Relaxed point defects in Li3VO4 (Pnma)

Each is one defect in a periodic cell, named by the atoms that it adds and removes. Nearby atoms may have rearranged, and its site needn't be the most stable one. Unless it was free, the lattice is the bulk crystal's, which may come from another functional.

One interstitial O atom (Li12O17V4), relaxed in r2SCAN with the lattice free:
33
Lattice="-0.0192 0.0117 -5.086 -0.0473 -6.3329 -5.0716 -11.0101 -12.7138 -10.1841" pbc="T T T"
O -10.353 -17.498 -16.333
Li -9.274 -15.857 -16.263
Li -10.174 -17.489 -14.316
O -9.298 -15.707 -14.259
O -9.253 -12.906 -14.268
V -10.091 -14.29 -13.704
Li -7.433 -12.707 -13.723
Li -4.913 -11.286 -13.698
O -10.089 -14.297 -11.983
O -7.36 -12.526 -11.76
O -4.95 -11.098 -11.743
O -7.357 -9.707 -11.719
Li -3.721 -9.562 -11.476
Li -9.209 -12.762 -11.184
V -6.562 -11.127 -11.173
O -4.64 -7.819 -10.995
O -6.614 -11.175 -9.456
O -4.066 -9.81 -9.393
V -4.611 -7.951 -9.287
Li -1.92 -6.274 -9.228
O -6.196 -7.978 -8.697
O -3.816 -6.528 -8.731
Li -7.394 -9.591 -8.643
O -0.967 -4.747 -8.429
O -3.395 -9.039 -8.334
Li -6.399 -7.954 -6.69
Li -3.7 -6.343 -6.717
V -0.959 -4.752 -6.708
O -1.827 -6.131 -6.16
O -1.713 -3.333 -6.127
Li -0.883 -1.545 -6.108
Li -1.701 -3.186 -4.148
O -0.683 -1.534 -4.095
